Fe5MnSi2 (P-4m2)

Fe5MnSi2 was derived from Fe5CoSi2 (P-4m2; itself a constructed crystal) by replacing Co by Mn.

Method
PBEsol: plane-wave DFT (VASP), gave the structure
SevenNet-l3i5: machine-learned potential, relaxed for itself
r2SCAN: meta-GGA DFT (VASP), relaxed for itself

Computing times, on virtual CPUs of a shared AMD EPYC server
Method | k-points | One run
PBEsol (VASP) | 10×10×7 | not given
r2SCAN (VASP) | 10×10×7 | not given
SevenNet-l3i5 | n/a | 1.1 s on 1 CPU
PBEsol+DMFT (w2dynamics) | 12×12×8 | 15 min on 16 CPUs
One run is the wall time to compute the 8-atom cell from scratch, at fixed geometry with those k-points, plus any analysis of its bands, orbitals and charges, which differs between methods. DMFT's k-points and times are for primitive cells, which can have fewer atoms, and one run covers its bands and all the iterations of its loop.

The formation energy's elemental references include antiferromagnetic fcc Mn. The anisotropy is the energy with the spins across an axis, as a mean over such directions, less that with them along it. Here that axis is the crystal's main axis of symmetry. It is the spin-orbit part alone, with no dipolar or shape energy, for a perfectly ordered crystal at 0 K, from the magnetic force theorem on a finer k-mesh than the one listed (in the first method, 17×17×12). In tests on 17 metals, PBEsol gave the measured sign for 16, but came within a factor of two for only 10. The spins were started parallel, and another order may lie lower.

Properties
Property | Method and value
Formation energy (eV/atom) | PBEsol gives −0.371, SevenNet-l3i5 gives −0.373
Spin moment per atom (μB) | PBEsol gives 0.88, r2SCAN gives 1.80
Volume per atom (Å³) | PBEsol gives 10.54, SevenNet-l3i5 gives 10.92
Magnetocrystalline anisotropy (positive for an easy axis), in meV/atom | PBEsol gives −0.002
Magnetocrystalline anisotropy per volume (positive for an easy axis), in MJ/m³ | PBEsol gives −0.02

It has no band gap in PBEsol, and the states at the Fermi level are mainly Fe d and Mn d. Dynamical mean-field theory (PBEsol+DMFT in w2dynamics; U = 6.6 eV and J = 0.82 eV on Fe d; U = 6 eV and J = 0.76 eV on Mn d) describes the paramagnet at 600 K. Such results depend on U and J. The paramagnet is a bad metal, in which d electrons of Fe scatter too strongly to form quasiparticles, so it has no mass enhancement. It has unscreened d moments of up to 2.2 μB.

Stability
At 0 K, SevenNet-l3i5 finds no imaginary vibration in a supercell of 64 atoms.

Structure
Tetragonal, P-4m2 (No. 115), with a = 3.907 Å, c = 5.526 Å
Si 2g (1/2, 0, 0.248)
Fe 1a (0, 0, 0), 1b (1/2, 1/2, 0), 1c (1/2, 1/2, 1/2), 2g (0, 1/2, 0.249)
Mn 1d (0, 0, 1/2)